Relaxed point defects in MgGa2S4 (C2/c)

Each is one defect in a periodic cell, named by the atoms that it adds and removes. Nearby atoms may have rearranged, and its site needn't be the most stable one. Unless it was free, the lattice is the bulk crystal's, which may come from another functional.

One interstitial S atom (Ga24Mg12S49, charge -1, atomic moments summing to 0.7 μB), loosely relaxed in r2SCAN:
85
Lattice="-4.0888 0 12.1518 -12.861 0 -0.017 -6.4305 -11.3149 -0.0085" pbc="T T T"
S -14.535 -4.866 0.032
S -8.226 -0.86 -0.003
S -7.915 -8.233 0.063
S -11.728 -7.07 0.097
S -7.729 -4.273 0.111
S -1.376 -0.997 0.083
Ga -15.923 -10.381 0.687
Ga -9.337 -2.808 0.719
Ga -15.571 -6.751 0.861
Mg -6.982 -10.26 1.432
Mg -6.982 -6.317 1.462
Mg -13.358 -2.902 1.515
Ga -10.919 -10.379 2.238
Ga -11.272 -6.799 2.24
Ga -4.513 -2.812 2.291
S -12.47 -0.912 2.82
S -6.049 -8.275 2.868
S -15.685 -10.367 3.007
S -9.153 -6.369 3.038
S -12.256 -4.878 3.027
S -5.906 -4.468 2.952
S -9.145 -2.64 3.049
S -5.696 -0.908 2.996
S -8.884 -10.231 3.07
S -12.267 -8.69 3.093
S -15.43 -6.813 3.084
S -15.326 -2.953 3.124
Ga -16.859 -8.454 3.711
Ga -10.488 -0.879 3.767
Ga -10.175 -4.505 3.948
Mg -14.42 -0.847 4.417
Mg -7.974 -8.328 4.519
Mg -14.382 -4.933 4.553
Ga -5.753 -4.537 5.166
Ga -5.485 -0.904 5.319
Ga -11.982 -8.525 5.384
S -13.436 -2.807 5.66
S -19.924 -10.251 5.899
S -16.576 -8.621 6.022
S -13.388 -6.884 5.993
S -6.805 -6.394 6.031
S -13.154 -10.438 6.06
S -16.536 -4.893 6.078
S -6.764 -2.68 6.082
S -10.283 -0.925 6.068
S -3.443 -0.91 6.12
S -9.903 -8.313 6.163
S -10.037 -4.451 6.169
Ga -17.897 -10.399 6.739
Ga -17.58 -6.762 6.95
Ga -11.547 -2.908 6.908
Mg -15.4 -2.794 7.456
Mg -8.955 -10.274 7.574
Mg -8.993 -6.354 7.564
S -13.485 -4.29 8.135
Ga -13.192 -6.736 8.25
Ga -12.902 -10.473 8.379
Ga -6.461 -2.859 8.404
S -14.233 -8.752 9.002
S -8.066 -8.298 8.97
S -7.864 -4.515 9.023
S -14.455 -0.931 8.954
S -17.682 -10.344 9.069
S -11.035 -6.41 9.124
S -7.666 -0.986 9.104
S -10.874 -10.342 9.198
S -17.455 -6.832 9.173
S -17.24 -3.027 9.186
S -10.943 -2.529 9.165
Ga -18.883 -8.472 9.789
Ga -12.421 -0.893 9.806
Ga -12.064 -4.506 10.013
S -14.149 -5.843 10.23
Mg -10.043 -8.334 10.58
Mg -16.385 -1 10.592
Mg -16.479 -4.98 10.708
Ga -7.835 -4.508 11.246
Ga -14.053 -8.223 11.284
Ga -7.5 -0.867 11.429
S -22.012 -10.274 11.961
S -15.486 -2.995 12.035
S -15.144 -10.355 12.085
S -18.681 -8.638 12.116
S -8.869 -6.374 12.102
S -8.836 -2.631 12.13

One interstitial Mg atom (Ga24Mg13S48, charge +2), relaxed in r2SCAN:
85
Lattice="-4.0888 0 12.1518 -12.861 0 -0.017 -6.4305 -11.3149 -0.0085" pbc="T T T"
S -11.118 -10.4 0.03
S -14.466 -8.668 0.045
S -14.521 -4.9 0.022
S -8.173 -0.915 -0.007
S -7.866 -8.321 0.142
S -7.98 -4.483 0.077
S -4.813 -2.628 0.063
S -1.406 -0.995 0.133
Ga -15.847 -10.418 0.71
Ga -9.365 -2.81 0.703
Ga -15.527 -6.778 0.886
Mg -6.943 -10.33 1.533
Mg -6.933 -6.368 1.54
Mg -13.372 -2.914 1.527
Ga -11.208 -6.78 2.173
Ga -10.897 -10.422 2.347
Ga -4.521 -2.811 2.367
S -6.017 -8.321 2.932
S -12.48 -0.993 2.936
S -15.625 -10.402 3.026
S -12.275 -8.67 3.01
S -12.222 -4.897 3.028
S -5.918 -4.473 2.999
S -9.074 -2.628 3.007
S -15.384 -6.844 3.114
S -9.122 -6.404 3.087
S -5.712 -0.916 3.084
S -8.866 -10.321 3.16
S -15.317 -2.97 3.153
Ga -16.807 -8.499 3.698
Ga -10.446 -0.9 3.726
Ga -10.117 -4.472 3.853
Mg -7.971 -8.397 4.53
Mg -14.406 -4.916 4.508
Mg -14.396 -0.981 4.559
Ga -5.711 -4.521 5.208
Ga -12.043 -8.683 5.298
Ga -5.481 -0.932 5.393
S -19.919 -10.283 5.972
S -16.448 -8.703 6.029
S -6.701 -6.452 6.012
S -13.484 -2.999 5.959
S -13.232 -10.465 6.11
S -9.968 -8.445 6.125
S -13.16 -6.784 6.083
S -16.478 -4.901 6.101
S -9.869 -4.283 6.096
S -6.781 -2.696 6.131
S -10.224 -0.891 6.06
S -3.453 -0.994 6.215
Ga -17.885 -10.4 6.766
Ga -17.419 -6.841 6.834
Mg -10.808 -6.324 6.826
Ga -11.442 -2.744 6.764
Mg -8.986 -10.365 7.612
Mg -15.416 -2.911 7.603
Ga -12.944 -10.398 8.439
Ga -13.406 -6.84 8.369
Mg -7.135 -6.315 8.411
Ga -6.535 -2.744 8.458
S -14.518 -0.992 9.01
S -17.602 -10.469 9.096
S -7.999 -8.434 9.101
S -17.654 -6.791 9.122
S -14.353 -4.902 9.101
S -8.106 -4.285 9.128
S -11.194 -2.698 9.092
S -10.911 -10.283 9.238
S -14.381 -8.702 9.173
S -11.269 -6.451 9.22
S -17.352 -3.001 9.245
S -7.748 -0.889 9.161
Ga -12.49 -0.935 9.835
Ga -18.787 -8.686 9.909
Ga -12.265 -4.52 10.02
Mg -16.438 -0.982 10.646
Mg -10 -8.393 10.696
Mg -16.423 -4.917 10.696
Ga -7.857 -4.473 11.372
Ga -14.024 -8.498 11.505
Ga -7.529 -0.898 11.495
S -21.964 -10.32 12.044
S -15.445 -6.843 12.097
S -8.846 -6.403 12.144
S -15.519 -2.969 12.052

One interstitial Ga atom (Ga25Mg12S48, charge +3), relaxed in r2SCAN:
85
Lattice="-4.0888 0 12.1518 -12.861 0 -0.017 -6.4305 -11.3149 -0.0085" pbc="T T T"
S -11.136 -10.401 -0.002
S -14.48 -8.678 0.019
S -14.543 -4.899 -0.002
S -7.99 -4.503 0.012
S -4.841 -2.629 0.011
S -7.874 -8.304 0.068
S -1.43 -0.975 0.102
Ga -15.853 -10.435 0.686
Ga -9.381 -2.836 0.669
Ga -15.546 -6.787 0.852
Mg -6.971 -10.321 1.511
Mg -6.942 -6.374 1.486
Mg -13.405 -2.903 1.483
Ga -11.244 -6.787 2.121
Ga -10.921 -10.426 2.311
Ga -4.564 -2.807 2.312
S -6.023 -8.322 2.884
S -5.945 -4.478 2.947
S -12.518 -0.995 2.908
S -15.646 -10.417 3.005
S -12.314 -8.673 2.964
S -9.148 -6.419 3.028
S -12.261 -4.917 3
S -9.111 -2.655 2.998
S -5.749 -0.913 3.037
S -15.395 -6.856 3.084
S -15.359 -2.935 3.101
S -8.906 -10.268 3.161
Ga -16.822 -8.51 3.672
Ga -10.484 -0.907 3.692
Ga -10.155 -4.512 3.791
Mg -14.49 -4.876 4.42
Mg -7.936 -8.346 4.495
Mg -14.437 -0.962 4.518
Ga -12.084 -8.696 5.23
Ga -5.737 -4.526 5.155
Ga -5.515 -0.943 5.341
S -19.954 -10.267 5.937
S -13.534 -3.008 5.917
S -16.473 -8.714 6.003
S -6.731 -6.452 5.975
S -10.262 -0.929 6.032
S -13.247 -10.458 6.078
S -10.024 -8.276 6.115
S -13.128 -6.747 6.071
S -16.509 -4.906 6.061
S -9.96 -4.394 6.104
S -6.812 -2.707 6.093
S -3.489 -0.948 6.18
Ga -17.914 -10.41 6.74
Ga -17.452 -6.849 6.799
Ga -10.926 -6.305 6.783
Ga -11.516 -2.737 6.753
Mg -8.96 -10.381 7.629
Mg -15.473 -2.894 7.551
Ga -12.951 -10.406 8.411
Ga -13.486 -6.849 8.371
Mg -7.172 -6.323 8.375
Ga -6.557 -2.753 8.425
S -14.53 -1.018 8.987
S -17.618 -10.476 9.065
S -14.415 -8.723 9.138
S -8.009 -8.448 9.072
S -17.68 -6.788 9.086
S -11.269 -6.436 9.073
S -14.382 -4.897 9.067
S -8.129 -4.29 9.095
S -11.203 -2.691 9.056
S -7.762 -0.89 9.12
S -10.915 -10.272 9.194
S -17.374 -2.998 9.213
Ga -12.508 -0.929 9.822
Ga -18.789 -8.685 9.884
Ga -12.296 -4.49 9.959
Mg -16.457 -0.988 10.621
Mg -9.963 -8.438 10.689
Mg -16.464 -4.912 10.671
Ga -7.874 -4.476 11.338
Ga -14.047 -8.502 11.476
Ga -7.549 -0.902 11.456
S -21.976 -10.35 12.032
S -15.474 -6.849 12.049
S -15.538 -2.98 12.026
S -8.86 -6.415 12.101
S -12.27 -0.937 12.127

One interstitial Ga atom (Ga25Mg12S48, charge +1), relaxed in r2SCAN:
85
Lattice="-4.0888 0 12.1518 -12.861 0 -0.017 -6.4305 -11.3149 -0.0085" pbc="T T T"
S -11.101 -10.436 0.01
S -14.526 -4.919 0.01
S -14.477 -8.671 0.064
S -7.937 -4.478 0.074
S -1.391 -1.003 0.133
S -7.883 -8.335 0.169
Ga -15.846 -10.432 0.684
Ga -9.353 -2.842 0.716
Ga -15.538 -6.782 0.886
Mg -6.919 -10.329 1.525
Mg -6.902 -6.38 1.517
Mg -13.396 -2.949 1.517
Ga -11.321 -6.804 2.14
Ga -10.929 -10.448 2.331
Ga -4.566 -2.883 2.303
S -9.227 -6.39 2.93
S -15.654 -10.449 2.997
S -6.023 -8.331 2.97
S -12.33 -4.925 3.003
S -5.949 -4.524 2.988
S -9.137 -2.705 3.03
S -12.517 -0.992 2.951
S -12.257 -8.701 3.078
S -15.414 -6.87 3.105
S -15.372 -3.057 3.12
S -5.71 -0.963 3.056
S -8.883 -10.361 3.151
Ga -10.462 -0.945 3.72
Ga -16.795 -8.535 3.751
Ga -10.235 -4.555 3.882
Mg -8.22 -8.278 4.315
Mg -14.517 -1.081 4.454
Mg -14.492 -4.988 4.562
Ga -5.84 -4.666 5.229
Ga -12.004 -8.551 5.392
Ga -5.463 -0.96 5.376
S -7.494 -6.201 5.716
S -13.591 -2.987 5.93
S -19.782 -10.03 6.028
S -16.183 -8.826 6.002
S -13.269 -6.79 6.03
S -10.264 -0.997 6.045
S -13.132 -10.463 6.109
S -10.114 -4.379 6.102
S -6.771 -2.719 6.1
S -9.922 -8.386 6.21
S -16.655 -5.09 6.15
S -3.426 -0.997 6.208
Ga -17.674 -10.405 6.776
Ga -11.555 -2.814 6.776
Ga -19.461 -7.87 6.958
Ga -17.244 -7.076 7.14
Mg -9.315 -6.226 7.509
Mg -8.97 -10.364 7.607
Mg -15.442 -2.96 7.613
Ga -13.248 -6.805 8.256
Ga -12.877 -10.444 8.428
Ga -6.529 -2.858 8.41
S -7.829 -8.253 8.947
S -7.86 -4.589 8.999
S -14.476 -0.991 8.974
S -17.592 -10.434 9.113
S -14.213 -8.697 9.141
S -14.245 -4.909 9.096
S -11.145 -2.688 9.073
S -7.694 -0.949 9.138
S -11.153 -6.442 9.201
S -17.332 -2.989 9.246
S -10.843 -10.292 9.253
S -17.061 -6.941 9.37
Ga -12.45 -0.919 9.818
Ga -18.618 -8.469 9.926
Ga -12.175 -4.522 10.013
Mg -16.408 -0.992 10.631
Mg -10.078 -8.355 10.684
Mg -16.39 -4.908 10.687
Ga -7.829 -4.573 11.229
Ga -14.03 -8.505 11.475
Ga -7.511 -0.947 11.467
S -21.952 -10.287 11.99
S -15.491 -6.898 12.09
S -8.851 -6.455 12.104
S -15.509 -2.968 12.058
S -8.869 -2.711 12.129
S -12.263 -0.932 12.139

One interstitial Ga atom (Ga25Mg12S48, charge +2, atomic moments summing to 0.6 μB), loosely relaxed in r2SCAN:
85
Lattice="-4.0888 0 12.1518 -12.861 0 -0.017 -6.4305 -11.3149 -0.0085" pbc="T T T"
S -14.501 -8.654 0.011
S -14.548 -4.893 -0.007
S -4.84 -2.626 0.019
S -7.903 -8.328 0.12
S -8.006 -4.458 0.061
S -1.439 -0.993 0.088
Ga -15.873 -10.407 0.679
Ga -9.406 -2.799 0.681
Ga -15.559 -6.766 0.861
Mg -6.97 -10.345 1.494
Mg -6.98 -6.361 1.5
Mg -13.407 -2.908 1.483
Ga -11.242 -6.776 2.12
Ga -10.93 -10.412 2.302
Ga -4.548 -2.801 2.321
S -6.023 -8.328 2.866
S -5.939 -4.467 2.948
S -12.509 -0.997 2.905
S -15.659 -10.402 2.998
S -12.313 -8.66 2.959
S -12.265 -4.896 2.97
S -9.112 -2.628 2.984
S -5.743 -0.907 3.038
S -8.895 -10.328 3.115
S -15.405 -6.839 3.095
S -9.164 -6.407 3.053
S -15.347 -2.968 3.112
Ga -16.828 -8.495 3.68
Ga -10.478 -0.901 3.708
Ga -10.172 -4.476 3.81
Mg -7.951 -8.412 4.461
Mg -14.413 -4.911 4.476
Mg -14.434 -0.981 4.517
Ga -12.071 -8.681 5.243
Ga -5.727 -4.515 5.154
Ga -5.524 -0.921 5.349
S -19.933 -10.289 5.935
S -6.732 -6.458 5.921
S -13.534 -2.992 5.92
S -16.475 -8.693 6.01
S -9.973 -8.564 6.015
S -10.253 -0.909 6.042
S -13.279 -10.449 6.064
S -12.873 -6.692 6.118
S -16.502 -4.911 6.065
S -9.936 -4.288 6.052
S -6.81 -2.699 6.088
S -3.493 -1.001 6.172
Ga -17.9 -10.405 6.738
Ga -11.5 -2.753 6.739
Ga -17.478 -6.836 6.804
Ga -10.409 -6.432 6.992
Mg -8.999 -10.407 7.588
Mg -15.463 -2.922 7.562
Ga -13.386 -6.836 8.347
Mg -7.334 -6.35 8.281
Ga -12.984 -10.398 8.395
Ga -6.571 -2.749 8.419
S -14.547 -1.014 8.977
S -17.633 -10.451 9.069
S -14.408 -8.688 9.118
S -8.057 -8.485 9.073
S -17.792 -6.744 9.07
S -14.385 -4.908 9.055
S -8.146 -4.274 9.092
S -11.233 -2.7 9.063
S -7.786 -0.887 9.114
S -10.951 -10.277 9.193
S -17.387 -2.995 9.208
S -11.307 -6.46 9.285
Ga -12.517 -0.923 9.802
Ga -18.835 -8.666 9.872
Ga -12.322 -4.502 10.009
Mg -16.469 -4.921 10.647
Mg -16.473 -0.984 10.605
Mg -10.026 -8.412 10.69
Ga -7.878 -4.473 11.329
Ga -7.562 -0.897 11.448
Ga -14.055 -8.493 11.457
S -21.993 -10.339 12.012
S -15.468 -6.833 12.043
S -15.551 -2.971 12.01
S -15.237 -10.396 12.135
S -8.873 -6.399 12.114
S -12.298 -0.907 12.113

S in place of one Mg atom (Ga24Mg11S49, charge +2), relaxed in r2SCAN:
84
Lattice="-4.0888 0 12.1518 -12.861 0 -0.017 -6.4305 -11.3149 -0.0085" pbc="T T T"
S -14.526 -4.915 -0.01
S -7.945 -4.453 0.049
S -4.716 -2.658 0.008
S -7.844 -8.433 0.171
S -1.392 -0.871 0.176
Ga -15.839 -10.404 0.699
Ga -9.407 -2.847 0.685
Ga -15.58 -6.774 0.85
S -6.968 -10.294 1.491
Mg -6.927 -6.298 1.515
Mg -13.356 -3 1.509
Ga -11.153 -6.771 2.143
Ga -10.915 -10.401 2.286
Ga -4.471 -2.841 2.325
S -6.043 -8.405 2.843
S -12.496 -0.894 2.838
S -15.608 -10.393 3.005
S -12.195 -8.634 3.027
S -12.211 -4.916 3.008
S -5.931 -4.446 2.966
S -9.157 -2.66 3.002
S -5.646 -0.92 3.038
S -8.8 -10.298 3.051
S -15.527 -6.784 3.077
S -9.065 -6.405 3.07
S -15.27 -2.99 3.136
Ga -16.791 -8.521 3.722
Ga -10.43 -0.878 3.723
Ga -10.127 -4.546 3.941
Mg -7.958 -8.331 4.578
Mg -14.376 -4.952 4.561
Mg -14.382 -1.009 4.568
Ga -5.778 -4.525 5.192
Ga -11.972 -8.48 5.363
Ga -5.486 -0.91 5.376
S -19.936 -10.307 5.905
S -13.453 -2.978 5.92
S -16.575 -8.655 6.024
S -13.4 -6.852 5.99
S -6.795 -6.424 6.019
S -10.261 -0.916 6.032
S -13.144 -10.395 6.066
S -16.553 -4.885 6.091
S -6.827 -2.663 6.071
S -9.903 -8.343 6.165
S -9.982 -4.48 6.154
S -3.447 -0.981 6.173
Ga -17.915 -10.403 6.752
Ga -11.406 -2.845 6.781
Ga -17.57 -6.768 6.933
Mg -8.985 -10.323 7.576
Mg -8.987 -6.394 7.582
Mg -15.417 -2.924 7.574
Ga -13.262 -6.765 8.213
Ga -12.917 -10.404 8.387
Ga -6.568 -2.841 8.383
S -8.066 -8.342 8.985
S -7.986 -4.48 9.011
S -14.523 -0.981 8.979
S -17.688 -10.398 9.072
S -14.258 -8.657 9.115
S -14.279 -4.885 9.058
S -11.147 -2.665 9.092
S -7.717 -0.912 9.126
S -10.896 -10.307 9.232
S -17.428 -6.859 9.156
S -11.178 -6.432 9.153
S -17.383 -2.971 9.232
Ga -18.862 -8.487 9.777
Ga -12.487 -0.91 9.786
Ga -12.193 -4.528 9.975
Mg -9.997 -8.343 10.583
Mg -16.468 -4.954 10.581
Mg -16.435 -0.998 10.578
Ga -7.836 -4.548 11.224
Ga -14.051 -8.53 11.415
Ga -7.55 -0.868 11.432
S -15.56 -2.99 12.004
S -15.242 -10.391 12.133
S -22.03 -10.302 12.069
S -18.635 -8.639 12.111
S -15.27 -6.768 12.067
S -8.9 -6.406 12.098
S -12.326 -0.924 12.123

S in place of one Mg atom (Ga24Mg11S49, charge -2), loosely relaxed in r2SCAN:
84
Lattice="-4.0888 0 12.1518 -12.861 0 -0.017 -6.4305 -11.3149 -0.0085" pbc="T T T"
S -4.625 -6.337 0.046
S -14.382 -4.876 0.038
S -4.716 -2.728 0.043
S -11.383 -10.614 0.051
S -7.864 -4.331 0.062
S -1.408 -1.09 0.159
Ga -15.902 -10.348 0.672
Ga -9.332 -2.793 0.66
Ga -15.463 -6.733 0.903
Mg -13.35 -2.992 1.536
Mg -6.873 -10.422 1.711
Ga -11.167 -6.798 2.18
Ga -10.917 -10.458 2.348
Ga -4.517 -2.906 2.385
S -6.015 -8.352 2.872
S -15.639 -10.385 2.996
S -9.113 -6.377 3.003
S -12.237 -4.912 3.012
S -5.865 -4.562 2.967
S -9.098 -2.663 3.005
S -12.457 -1.08 2.98
S -12.217 -8.666 3.064
S -15.324 -6.899 3.13
S -5.692 -0.965 3.107
S -8.908 -10.362 3.24
S -15.292 -2.986 3.18
Ga -16.876 -8.486 3.705
Ga -10.396 -0.909 3.723
Ga -10.118 -4.563 3.889
Mg -7.936 -8.287 4.45
Mg -14.397 -4.952 4.547
Mg -14.402 -1.01 4.597
Ga -5.74 -4.499 5.152
Ga -11.932 -8.457 5.376
Ga -5.455 -0.902 5.409
S -19.93 -10.272 5.918
S -16.563 -8.61 6.042
S -13.374 -6.835 6.018
S -6.79 -6.371 6.046
S -13.457 -2.992 5.987
S -13.091 -10.374 6.111
S -16.523 -4.869 6.125
S -9.953 -4.403 6.11
S -6.779 -2.651 6.124
S -10.229 -0.87 6.056
S -9.859 -8.263 6.161
S -3.437 -0.986 6.26
Ga -17.904 -10.354 6.741
Ga -11.386 -2.794 6.782
Ga -17.573 -6.74 6.948
Mg -8.93 -6.296 7.548
Mg -8.969 -10.255 7.578
Mg -15.379 -2.921 7.63
Ga -13.202 -6.717 8.249
Ga -6.508 -2.792 8.432
Ga -12.885 -10.346 8.454
S -8.054 -8.259 9.002
S -11.092 -6.226 8.973
S -14.512 -0.934 8.996
S -17.698 -10.327 9.071
S -14.303 -8.612 9.056
S -14.252 -4.865 9.119
S -7.906 -4.435 9.062
S -11.132 -2.577 9.083
S -10.844 -10.185 9.224
S -17.439 -6.786 9.177
S -7.67 -0.874 9.174
S -17.315 -2.941 9.252
Ga -18.865 -8.417 9.825
Ga -12.479 -0.848 9.808
Ga -12.144 -4.455 10.029
Mg -16.45 -0.904 10.64
Mg -9.949 -8.136 10.709
Mg -16.375 -4.906 10.658
Ga -7.717 -4.559 11.291
Ga -14.373 -8.694 11.391
Ga -7.541 -0.942 11.519
S -22.038 -10.232 12.042
S -11.811 -7.28 12.042
S -15.503 -2.926 12.035
S -12.381 -9.257 12.129
S -18.588 -8.637 12.127
S -15.485 -6.884 12.097
S -12.309 -0.831 12.123

S in place of one Mg atom (Ga24Mg11S49, charge -4), loosely relaxed in r2SCAN:
84
Lattice="-4.0888 0 12.1518 -12.861 0 -0.017 -6.4305 -11.3149 -0.0085" pbc="T T T"
S -11.154 -10.362 0.022
S -14.576 -8.692 0.017
S -7.923 -8.382 0.133
S -5.074 -6.777 0.091
S -8.251 -4.752 0.086
S -4.793 -2.49 0.11
S -1.411 -0.886 0.125
S -13.704 -4.251 0.19
Ga -15.853 -10.487 0.676
Ga -9.267 -2.826 0.68
Ga -15.87 -6.972 0.926
Mg -6.938 -10.37 1.528
Mg -7.039 -6.418 1.574
Ga -11.207 -6.734 2.161
Ga -10.903 -10.381 2.335
Ga -4.481 -2.804 2.37
S -5.951 -4.46 2.933
S -12.467 -1.008 2.88
S -15.652 -10.403 3.018
S -6.053 -8.39 2.994
S -12.156 -4.892 3.027
S -9.066 -2.649 3.046
S -12.215 -8.617 3.086
S -15.483 -6.844 3.11
S -9.101 -6.444 3.12
S -5.694 -0.874 3.094
S -8.88 -10.289 3.169
S -15.354 -2.986 3.2
Ga -10.495 -0.913 3.726
Ga -16.843 -8.514 3.773
Ga -10.128 -4.518 3.919
Mg -14.331 -4.887 4.459
Mg -14.363 -1.021 4.454
Mg -7.966 -8.389 4.59
Ga -5.759 -4.525 5.15
Ga -11.957 -8.412 5.4
Ga -5.417 -0.86 5.392
S -13.433 -2.965 5.918
S -19.912 -10.324 5.952
S -13.351 -6.762 6.031
S -6.788 -6.402 6.034
S -6.753 -2.62 6.047
S -13.098 -10.348 6.111
S -16.562 -8.645 6.082
S -16.553 -4.908 6.054
S -9.954 -4.432 6.138
S -10.232 -0.895 6.07
S -9.881 -8.304 6.212
S -3.381 -0.942 6.183
Ga -17.892 -10.401 6.803
Ga -11.397 -2.827 6.807
Ga -17.571 -6.741 6.987
Mg -8.938 -10.301 7.613
Mg -8.966 -6.323 7.591
Mg -15.347 -2.953 7.569
Ga -13.255 -6.567 8.295
Ga -12.93 -10.341 8.447
Ga -6.515 -2.782 8.384
S -7.892 -4.445 8.867
S -8.047 -8.287 9.009
S -14.314 -4.778 9.015
S -14.489 -0.947 8.988
S -17.699 -10.361 9.117
S -14.227 -8.56 9.133
S -11.097 -6.49 9.095
S -17.301 -2.871 9.113
S -11.084 -2.589 9.073
S -7.719 -0.867 9.122
S -10.874 -10.334 9.207
S -17.412 -6.805 9.199
Ga -18.857 -8.413 9.847
Ga -12.468 -0.932 9.82
Ga -10.956 -4.572 10.438
Mg -10.074 -8.439 10.62
Mg -16.148 -4.749 10.652
Mg -16.449 -1.022 10.674
Ga -8.655 -4.575 11.097
Ga -14.06 -8.469 11.474
Ga -7.481 -0.835 11.482
S -19.368 -5.337 11.719
S -21.963 -10.358 12.016
S -15.369 -2.793 12.05
S -15.511 -6.876 12.092
S -12.159 -0.915 12.139

S in place of one Mg atom (Ga24Mg11S49, charge +1, atomic moments summing to 0.7 μB), relaxed in r2SCAN:
84
Lattice="-4.0888 0 12.1518 -12.861 0 -0.017 -6.4305 -11.3149 -0.0085" pbc="T T T"
S -4.826 -2.707 -0.006
S -8.003 -4.505 0.057
S -7.815 -8.399 0.225
Ga -15.895 -10.4 0.703
Ga -9.409 -2.847 0.686
Ga -15.548 -6.788 0.867
S -6.973 -10.31 1.504
Mg -13.413 -3.023 1.454
Mg -6.887 -6.287 1.555
Ga -11.152 -6.755 2.14
Ga -10.853 -10.406 2.279
Ga -4.492 -2.818 2.306
S -12.54 -0.91 2.772
S -15.677 -10.363 3.012
S -12.152 -8.646 3.021
S -5.955 -8.117 3.032
S -12.218 -4.895 2.992
S -5.957 -4.399 2.975
S -9.174 -2.626 3
S -5.641 -0.894 3.03
S -8.758 -10.253 3.063
S -15.299 -6.846 3.083
S -9.079 -6.368 3.073
S -15.299 -2.984 3.131
Ga -10.496 -0.853 3.695
Ga -16.762 -8.406 3.786
Ga -10.141 -4.513 3.931
Mg -14.378 -4.939 4.54
Mg -14.387 -0.976 4.527
Mg -7.902 -8.292 4.6
Ga -5.778 -4.525 5.194
Ga -11.945 -8.477 5.348
Ga -5.485 -0.9 5.364
S -19.922 -10.297 5.913
S -13.458 -2.958 5.894
S -13.35 -6.832 5.996
S -10.269 -0.899 6.01
S -13.135 -10.38 6.061
S -16.535 -8.63 6.088
S -6.806 -6.378 6.096
S -16.545 -4.904 6.062
S -6.821 -2.657 6.06
S -9.882 -8.327 6.17
S -9.996 -4.465 6.152
S -3.441 -0.959 6.156
Ga -17.9 -10.385 6.756
Ga -11.413 -2.82 6.767
Ga -17.571 -6.756 6.968
Mg -15.414 -2.921 7.531
Mg -8.984 -10.314 7.58
Mg -8.998 -6.378 7.608
Ga -13.236 -6.782 8.221
Ga -12.935 -10.416 8.387
Ga -6.569 -2.842 8.372
S -8.075 -8.342 9.007
S -14.267 -4.892 9.037
S -7.993 -4.472 9.033
S -14.534 -0.989 8.97
S -17.694 -10.405 9.081
S -14.244 -8.654 9.137
S -11.165 -2.663 9.087
S -7.766 -0.93 9.058
S -10.911 -10.319 9.226
S -17.439 -6.855 9.187
S -11.158 -6.43 9.172
S -17.359 -3.022 9.152
Ga -18.867 -8.494 9.796
Ga -12.507 -0.91 9.796
Ga -12.193 -4.531 9.981
Mg -10.005 -8.379 10.628
Mg -16.426 -4.956 10.587
Mg -16.48 -1.047 10.553
Ga -7.849 -4.559 11.25
Ga -13.99 -8.542 11.448
Ga -7.593 -0.978 11.374
S -15.549 -3.009 11.993
S -22.071 -10.359 12.063
S -15.181 -10.427 12.127
S -18.642 -8.67 12.114
S -15.34 -6.844 12.067
S -8.874 -6.428 12.135
S -18.614 -4.936 12.129
S -5.559 -1.194 12.139
S -12.343 -0.919 12.13

S in place of one Mg atom (Ga24Mg11S49, charge -1, atomic moments summing to 0.6 μB), loosely relaxed in r2SCAN:
84
Lattice="-4.0888 0 12.1518 -12.861 0 -0.017 -6.4305 -11.3149 -0.0085" pbc="T T T"
S -11.369 -10.632 0.047
S -14.39 -4.864 0.033
S -4.707 -2.737 0.044
S -8.317 -9.026 0.067
S -4.611 -6.361 0.063
S -7.816 -4.281 0.057
S -1.402 -1.005 0.156
Ga -15.862 -10.349 0.683
Ga -9.348 -2.791 0.675
Ga -15.43 -6.734 0.91
Mg -13.357 -2.964 1.523
Mg -6.794 -10.435 1.718
Ga -11.197 -6.806 2.197
Ga -10.928 -10.461 2.365
Ga -4.51 -2.907 2.39
S -6.012 -8.354 2.865
S -15.632 -10.389 3.002
S -9.124 -6.4 2.999
S -12.242 -4.911 3.014
S -5.857 -4.568 2.958
S -9.088 -2.677 3.011
S -12.44 -1.086 2.988
S -12.231 -8.677 3.078
S -15.308 -6.898 3.134
S -5.697 -0.966 3.102
S -8.885 -10.334 3.171
S -15.284 -2.97 3.172
Ga -16.863 -8.48 3.698
Ga -10.379 -0.918 3.735
Ga -10.123 -4.572 3.889
Mg -7.928 -8.295 4.466
Mg -14.399 -4.94 4.552
Mg -14.4 -0.99 4.591
Ga -5.747 -4.506 5.145
Ga -11.939 -8.464 5.395
Ga -5.473 -0.911 5.408
S -19.935 -10.276 5.926
S -16.561 -8.616 6.03
S -13.355 -6.824 6.045
S -6.79 -6.382 6.039
S -13.468 -2.983 5.98
S -13.107 -10.381 6.117
S -16.528 -4.868 6.116
S -9.987 -4.443 6.12
S -6.798 -2.662 6.114
S -10.218 -0.88 6.062
S -9.861 -8.284 6.173
S -3.448 -0.965 6.248
Ga -17.901 -10.363 6.734
Ga -11.395 -2.796 6.764
Ga -17.57 -6.744 6.935
Mg -8.981 -10.265 7.601
Mg -8.922 -6.317 7.551
Mg -15.399 -2.915 7.609
Ga -13.227 -6.737 8.277
Ga -12.891 -10.369 8.445
Ga -6.522 -2.811 8.417
S -8.023 -8.272 8.989
S -14.52 -0.944 8.995
S -17.684 -10.345 9.069
S -14.333 -8.644 9.06
S -11.109 -6.289 9.071
S -14.253 -4.866 9.125
S -7.926 -4.45 9.058
S -11.134 -2.582 9.068
S -17.428 -6.788 9.167
S -17.33 -2.942 9.245
S -7.681 -0.891 9.162
S -10.874 -10.17 9.284
Ga -18.831 -8.433 9.817
Ga -12.484 -0.852 9.804
Ga -12.157 -4.426 10.018
Mg -16.398 -4.903 10.642
Mg -16.448 -0.921 10.629
Mg -9.795 -8.166 10.741
Ga -7.721 -4.571 11.283
Ga -14.489 -8.718 11.371
Ga -7.532 -0.974 11.498
S -11.894 -7.132 11.898
S -22.005 -10.24 12.042
S -15.507 -2.936 12.032
S -18.563 -8.635 12.125
S -15.482 -6.864 12.101
S -12.304 -0.845 12.123
